Relaxed crystal structures

RuPoBr6 (R-3m), relaxed in r2SCAN+rVV10:
{"group": "R-3m", "cell": {"a": 12.488, "c": 6.775}, "sites": [["Ru", "3a", 0, 0, 0], ["Po", "3b", 0, 0, 0.5], ["Br", "18h", 0.0947, 0.9053, 0.2174]]}

RuPoBr6 (R-3), relaxed in r2SCAN+rVV10:
{"group": "R-3", "cell": {"a": 6.478, "c": 18.245}, "sites": [["Ru", "3a", 0, 0, 0], ["Po", "3b", 0, 0, 0.5], ["Br", "18f", 0.3318, 0.3035, 0.0785]]}

RuPoBr6 (R3), relaxed in r2SCAN+rVV10:
{"group": "R3", "cell": {"a": 6.821, "c": 18.07}, "sites": [["Ru", "3a", 0, 0, 0.3333], ["Po", "3a", 0, 0, 0.6622], ["Br", "9b", 0.6257, 0.6496, 0.0818], ["Br", "9b", 0.3229, 0.3617, 0.9181]]}

RuPoBr6 (P1), relaxed in r2SCAN+rVV10:
{"group": "P1", "cell": {"a": 11.298, "b": 7.937, "c": 5.896, "alpha": 80.76, "beta": 83.57, "gamma": 86.78}, "sites": [["Po", "1a", 0, 0, 0], ["Po", "1a", 0.0002, 0.5005, 0.0003], ["Ru", "1a", 0.5009, 0.5089, 0.5206], ["Ru", "1a", 0.5009, 0.5085, 0.9731], ["Br", "1a", 0.6707, 0.3924, -0.2653], ["Br", "1a", 0.4855, 0.7752, -0.3075], ["Br", "1a", 0.3521, 0.3604, -0.1897], ["Br", "1a", 0.3414, 0.6186, 0.2575], ["Br", "1a", 0.6406, 0.6464, 0.187], ["Br", "1a", 0.5159, 0.2583, 0.2979], ["Br", "1a", 0.1885, 0.057, 0.2204], ["Br", "1a", 0.8118, -0.0563, 0.779], ["Br", "1a", 0.8495, 0.2352, 0.223], ["Br", "1a", 0.9385, 0.7137, 0.3425], ["Br", "1a", 0.0601, 0.2868, 0.6575], ["Br", "1a", 0.1506, 0.7652, 0.776]]}

RuPoBr6 (Fdd2), relaxed in r2SCAN+rVV10:
{"group": "Fdd2", "cell": {"a": 7.61, "b": 11.14, "c": 23.487}, "sites": [["Ru", "8a", 0, 0, 0], ["Po", "8a", 0, 0, 0.1661], ["Br", "16b", 0.238, -0.0081, 0.0756], ["Br", "16b", 0.0116, 0.2269, -0.0012], ["Br", "16b", 0.2384, -0.0004, 0.925]]}

RuPoBr6 (P-31m), relaxed in r2SCAN+rVV10:
{"group": "P-31m", "cell": {"a": 6.561, "c": 6.614}, "sites": [["Ru", "1a", 0, 0, 0], ["Po", "1b", 0, 0, 0.5], ["Br", "6k", 0.3181, 0, 0.2197]]}

RuPoBr6 (Cm), relaxed in r2SCAN+rVV10:
{"group": "Cm", "cell": {"a": 6.73, "b": 11.255, "c": 13.804, "beta": 104.41}, "sites": [["Ru", "2a", 0, 0, 0], ["Ru", "2a", 0.1081, 0, 0.2216], ["Po", "2a", 0.211, 0, 0.4782], ["Po", "2a", 0.6117, 0, 0.749], ["Br", "2a", 0.2323, 0, 0.8917], ["Br", "4b", 0.787, 0.164, 0.8942], ["Br", "2a", 0.754, 0, 0.1112], ["Br", "4b", 0.2032, 0.1543, 0.1123], ["Br", "2a", 0.468, 0, 0.3339], ["Br", "4b", 1.0079, 0.159, 0.3332], ["Br", "2a", 0.9408, 0, 0.5887], ["Br", "4b", 0.4419, 0.1786, 0.6008]]}

RuPoBr6 (Cm), no spin, relaxed in r2SCAN+rVV10:
{"group": "Cm", "cell": {"a": 6.783, "b": 11.302, "c": 13.511, "beta": 104.77}, "sites": [["Ru", "2a", 0, 0, 0], ["Ru", "2a", 0.0913, 0, 0.2056], ["Po", "2a", 0.1884, 0, 0.4736], ["Po", "2a", 0.6016, 0, 0.7481], ["Br", "2a", 0.2207, 0, 0.8814], ["Br", "4b", 0.7924, 0.1651, 0.8892], ["Br", "2a", 0.7357, 0, 0.1003], ["Br", "4b", 0.2049, 0.157, 0.1055], ["Br", "2a", 0.4468, 0, 0.3267], ["Br", "4b", 0.9914, 0.1576, 0.3213], ["Br", "2a", 0.9137, 0, 0.5823], ["Br", "4b", 0.4128, 0.1788, 0.5979]]}

RuPoBr6 (P-1), relaxed in r2SCAN+rVV10:
{"group": "P-1", "cell": {"a": 9.214, "b": 7.675, "c": 8.298, "alpha": 68.6, "beta": 66.47, "gamma": 90.5}, "sites": [["Ru", "2i", 0.4332, 1.1632, -0.1645], ["Po", "2i", 0.1351, 1.0366, 0.1499], ["Br", "2i", -0.0244, 0.2649, -0.0411], ["Br", "2i", 0.4077, 0.4841, -0.242], ["Br", "2i", 0.444, 0.8134, -0.0532], ["Br", "2i", 0.3336, 0.1268, 0.6174], ["Br", "2i", 0.2702, 0.7846, 0.4078], ["Br", "2i", 0.1531, 0.289, 0.2928]]}

RuPoBr6 (P-31c), relaxed in r2SCAN+rVV10:
{"group": "P-31c", "cell": {"a": 6.786, "c": 12.367}, "sites": [["Ru", "2c", "1/3", "2/3", 0.25], ["Po", "2d", "2/3", "1/3", 0.25], ["Br", "12i", 0.6349, 0.6656, 0.37]]}

RuPoBr6 (P-31c), relaxed in r2SCAN+rVV10:
{"group": "P-31c", "cell": {"a": 6.812, "c": 12.081}, "sites": [["Ru", "2c", "1/3", "2/3", 0.25], ["Po", "2a", 0, 0, 0.25], ["Br", "12i", 0.6357, 0.6704, 0.373]]}

RuPoBr6 (C2), relaxed in r2SCAN+rVV10:
{"group": "C2", "cell": {"a": 6.803, "b": 11.794, "c": 6.504, "beta": 109.76}, "sites": [["Ru", "2a", 0, 0.1667, 0], ["Po", "2a", 0, 0.8347, 0], ["Br", "4c", 0.2251, 0.0157, 0.2481], ["Br", "4c", 0.2315, 0.3158, 0.2436], ["Br", "4c", 0.7738, 0.1682, 0.2378]]}

RuPoBr6 (P2/c), relaxed in r2SCAN+rVV10:
{"group": "P2/c", "cell": {"a": 6.74, "b": 11.65, "c": 6.832, "beta": 112.52}, "sites": [["Ru", "2e", 0, 0.0686, 0.25], ["Po", "2e", 0, 0.3984, 0.25], ["Br", "4g", 0.2484, 0.2228, 0.4935], ["Br", "4g", 0.2199, 0.0722, 0.0187], ["Br", "4g", 0.2612, 0.4264, -0.0243]]}

RuPoBr6 (P1), relaxed in r2SCAN+rVV10:
{"group": "P1", "cell": {"a": 5.865, "b": 13.72, "c": 7.315, "alpha": 104.7, "beta": 64.47, "gamma": 93.43}, "sites": [["Po", "1a", 0.231, 0.0277, 0.168], ["Po", "1a", 0.801, 0.9663, 0.7942], ["Ru", "1a", 0.9723, 0.497, -0.0127], ["Ru", "1a", 0.5197, 0.497, -0.0133], ["Br", "1a", 0.0529, 0.1359, 0.9655], ["Br", "1a", 0.9785, 0.8586, -0.0034], ["Br", "1a", 0.3751, 0.195, 0.3465], ["Br", "1a", 0.6527, 0.7991, 0.6191], ["Br", "1a", 0.7048, 0.0866, 0.5899], ["Br", "1a", 0.3244, 0.9038, 0.3665], ["Br", "1a", 0.775, 0.3403, 0.8908], ["Br", "1a", 0.5854, 0.5729, 0.3026], ["Br", "1a", 0.8778, 0.5817, 0.7649], ["Br", "1a", 0.2193, 0.6441, 0.0759], ["Br", "1a", 0.3959, 0.4257, 0.6906], ["Br", "1a", 0.1221, 0.4176, 0.1968]]}

PoBr3 (P-1), relaxed in r2SCAN+rVV10:
{"group": "P-1", "cell": {"a": 5.973, "b": 7.232, "c": 7.163, "alpha": 88.21, "beta": 64.99, "gamma": 84.7}, "sites": [["Po", "2i", 0.2167, 0.0577, 0.1689], ["Br", "2i", 0.0315, 0.2536, 0.9052], ["Br", "2i", 0.3493, 0.365, 0.2616], ["Br", "2i", 0.6889, 0.1658, 0.5561]]}

RuPoBr6 (P-1), relaxed in r2SCAN+rVV10:
{"group": "P-1", "cell": {"a": 5.857, "b": 52.693, "c": 7.289, "alpha": 89.19, "beta": 64.47, "gamma": 87.28}, "sites": [["Po", "2i", 0.2306, 0.0764, 0.1781], ["Po", "2i", 0.7994, 0.0605, 0.8354], ["Po", "2i", 0.2551, 0.2129, 0.1949], ["Po", "2i", 0.8236, 0.1971, 0.8524], ["Ru", "2i", 0.0294, 0.3314, 0.7614], ["Ru", "2i", 0.5754, 0.3315, 0.7604], ["Ru", "2i", 0.0337, 0.4443, 0.2418], ["Ru", "2i", 0.5306, 0.4443, 0.2416], ["Br", "2i", 0.0543, 0.1034, 0.9184], ["Br", "2i", 0.9759, 0.0335, 0.095], ["Br", "2i", 0.3792, 0.1184, 0.273], ["Br", "2i", 0.6508, 0.0184, 0.7412], ["Br", "2i", 0.7067, 0.091, 0.5702], ["Br", "2i", 0.3232, 0.0457, 0.443], ["Br", "2i", 0.0791, 0.2399, 0.9371], ["Br", "2i", -0.0002, 0.17, 0.1121], ["Br", "2i", 0.4057, 0.2552, 0.2834], ["Br", "2i", 0.6761, 0.1551, 0.756], ["Br", "2i", 0.7319, 0.2282, 0.5901], ["Br", "2i", 0.3487, 0.1827, 0.462], ["Br", "2i", 0.8244, 0.292, 0.7492], ["Br", "2i", 0.6447, 0.3512, 0.036], ["Br", "2i", 0.9384, 0.3526, 0.4941], ["Br", "2i", 0.2821, 0.3685, 0.7689], ["Br", "2i", 0.4503, 0.3131, 0.5006], ["Br", "2i", 0.1756, 0.3117, 1.0136], ["Br", "2i", 0.7997, 0.406, 0.2388], ["Br", "2i", 0.6302, 0.4636, 0.5074], ["Br", "2i", 0.9161, 0.4638, 0.9789], ["Br", "2i", 0.2634, 0.4827, 0.2458], ["Br", "2i", 0.4345, 0.4247, 0.9745], ["Br", "2i", 0.1492, 0.4244, 0.5048]]}

RuPoBr6 (P-1), relaxed in r2SCAN+rVV10:
{"group": "P-1", "cell": {"a": 5.868, "b": 26.132, "c": 13.072, "alpha": 90.57, "beta": 89.56, "gamma": 89.82}, "sites": [["Po", "2i", 0.3474, 0.154, 0.0936], ["Po", "2i", 0.7325, 0.1242, 0.921], ["Po", "2i", 0.8363, 0.1531, 0.589], ["Po", "2i", 0.2204, 0.1176, 0.4196], ["Ru", "2i", 0.01, 0.393, 0.3792], ["Ru", "2i", 0.4628, 0.3928, 0.3786], ["Ru", "2i", 0.0382, 0.3935, 0.8777], ["Ru", "2i", 0.4912, 0.3937, 0.8781], ["Br", "2i", 0.0554, 0.2092, 0.963], ["Br", "2i", 0.0298, 0.0684, 0.0517], ["Br", "2i", 0.566, 0.2389, 0.1393], ["Br", "2i", 0.5199, 0.0394, 0.8713], ["Br", "2i", 0.0186, 0.1824, 0.2873], ["Br", "2i", 0.0613, 0.0965, 0.729], ["Br", "2i", 0.5311, 0.2036, 0.4551], ["Br", "2i", 0.5243, 0.0655, 0.5544], ["Br", "2i", 0.0473, 0.2403, 0.6207], ["Br", "2i", 0.0056, 0.0331, 0.3693], ["Br", "2i", 0.5319, 0.1891, 0.7884], ["Br", "2i", 0.5525, 0.0903, 0.2279], ["Br", "2i", 0.2348, 0.3948, 0.5384], ["Br", "2i", 0.2366, 0.4609, 0.2967], ["Br", "2i", 0.2363, 0.3221, 0.3043], ["Br", "2i", 0.7395, 0.3897, 0.2285], ["Br", "2i", 0.7339, 0.4588, 0.4511], ["Br", "2i", 0.7362, 0.3298, 0.4565], ["Br", "2i", 0.2612, 0.3934, 0.0375], ["Br", "2i", 0.265, 0.4625, 0.7986], ["Br", "2i", 0.2693, 0.3239, 0.7998], ["Br", "2i", 0.7666, 0.3924, 0.7277], ["Br", "2i", 0.763, 0.4586, 0.9534], ["Br", "2i", 0.7639, 0.3293, 0.9519]]}

RuPoBr6 (P-31c), relaxed in HSE06+D3:
{"group": "P-31c", "cell": {"a": 6.674, "c": 12.031}, "sites": [["Ru", "2c", "1/3", "2/3", 0.25], ["Po", "2a", 0, 0, 0.25], ["Br", "12i", 0.6386, 0.6674, 0.3741]]}

RuPoBr6 (P-1), relaxed in HSE06+D3:
{"group": "P-1", "cell": {"a": 5.826, "b": 25.698, "c": 12.952, "alpha": 90.65, "beta": 89.25, "gamma": 90.33}, "sites": [["Po", "2i", 0.3583, 0.1546, 0.0971], ["Po", "2i", 0.7421, 0.1261, 0.9246], ["Po", "2i", 0.842, 0.1525, 0.5901], ["Po", "2i", 0.2233, 0.1152, 0.422], ["Ru", "2i", 0.0037, 0.3925, 0.3787], ["Ru", "2i", 0.4554, 0.3922, 0.378], ["Ru", "2i", 0.0358, 0.3928, 0.8771], ["Ru", "2i", 0.4877, 0.3931, 0.8776], ["Br", "2i", 0.0728, 0.2118, 0.9694], ["Br", "2i", 0.0337, 0.0686, 0.053], ["Br", "2i", 0.5823, 0.2391, 0.1474], ["Br", "2i", 0.5258, 0.0412, 0.8727], ["Br", "2i", 0.027, 0.1809, 0.2905], ["Br", "2i", 0.0707, 0.0989, 0.7329], ["Br", "2i", 0.5385, 0.202, 0.4559], ["Br", "2i", 0.5254, 0.0637, 0.5573], ["Br", "2i", 0.0552, 0.2409, 0.6157], ["Br", "2i", 0.0023, 0.031, 0.3683], ["Br", "2i", 0.5478, 0.1918, 0.7918], ["Br", "2i", 0.5543, 0.0886, 0.23], ["Br", "2i", 0.2266, 0.3946, 0.5376], ["Br", "2i", 0.2334, 0.4606, 0.2955], ["Br", "2i", 0.2271, 0.3209, 0.3039], ["Br", "2i", 0.7345, 0.3888, 0.2282], ["Br", "2i", 0.7288, 0.459, 0.4501], ["Br", "2i", 0.7259, 0.3291, 0.4567], ["Br", "2i", 0.2563, 0.3918, 0.0367], ["Br", "2i", 0.2655, 0.4627, 0.7993], ["Br", "2i", 0.265, 0.3234, 0.797], ["Br", "2i", 0.7651, 0.3926, 0.7274], ["Br", "2i", 0.7618, 0.4582, 0.9544], ["Br", "2i", 0.7574, 0.3277, 0.9499]]}

RuPoBr6 (P-1), relaxed in r2SCAN+rVV10:
{"group": "P-1", "cell": {"a": 6.639, "b": 7.528, "c": 20.276, "alpha": 80.43, "beta": 87.05, "gamma": 72.86}, "sites": [["Ru", "2i", -0.0005, 0.2484, 0.5009], ["Ru", "2i", 0.509, 0.4815, 0.819], ["Po", "2i", 0.0314, 0.3928, 0.6937], ["Po", "2i", 0.0354, 0.4144, 0.078], ["Br", "2i", 0.1905, 0.2444, 0.391], ["Br", "2i", 0.1993, 0.7469, 0.3933], ["Br", "2i", 0.2278, 0.4227, 0.5434], ["Br", "2i", 0.2312, 0.9249, 0.5396], ["Br", "2i", 0.2305, 0.79, 0.2191], ["Br", "2i", 0.2563, 0.2907, 0.8557], ["Br", "2i", 0.2602, 0.7643, 0.8631], ["Br", "2i", 0.2527, 0.3236, 0.2196], ["Br", "2i", 0.2776, 0.0988, 0.044], ["Br", "2i", 0.3288, 0.0715, 0.701], ["Br", "2i", 0.3348, 0.5858, 0.7067], ["Br", "2i", 0.3273, 0.6203, 0.0668]]}

RuPoBr6 (P-1), relaxed in HSE06+D3:
{"group": "P-1", "cell": {"a": 6.536, "b": 7.46, "c": 19.929, "alpha": 80.34, "beta": 87.12, "gamma": 73.1}, "sites": [["Ru", "2i", -0.0005, 0.2486, 0.5011], ["Ru", "2i", 0.5062, 0.4804, 0.8186], ["Po", "2i", 0.0339, 0.3867, 0.6996], ["Po", "2i", 0.04, 0.4164, 0.078], ["Br", "2i", 0.1906, 0.248, 0.3901], ["Br", "2i", 0.2011, 0.7459, 0.3923], ["Br", "2i", 0.2319, 0.4229, 0.5439], ["Br", "2i", 0.2349, 0.9258, 0.5392], ["Br", "2i", 0.2256, 0.7969, 0.2178], ["Br", "2i", 0.2472, 0.2903, 0.8496], ["Br", "2i", 0.2553, 0.7643, 0.8628], ["Br", "2i", 0.2503, 0.3228, 0.2196], ["Br", "2i", 0.2765, 0.1044, 0.0405], ["Br", "2i", 0.3306, 0.0684, 0.6995], ["Br", "2i", 0.3367, 0.5842, 0.7041], ["Br", "2i", 0.3324, 0.6226, 0.0645]]}
